Relaxed crystal structures

CuGePS (R3m), relaxed in HSE06+D3:
{"group": "R3m", "cell": {"a": 3.706, "c": 18.319}, "sites": [["Cu", "3a", 0, 0, 0], ["Ge", "3a", 0, 0, 0.4918], ["P", "3a", 0, 0, 0.8785], ["S", "3a", 0, 0, 0.3731]]}

CuSiPS (R3m), relaxed in HSE06+D3:
{"group": "R3m", "cell": {"a": 3.631, "c": 18.077}, "sites": [["Cu", "3a", 0, 0, 0], ["Si", "3a", 0, 0, 0.4927], ["P", "3a", 0, 0, 0.8769], ["S", "3a", 0, 0, 0.3781]]}
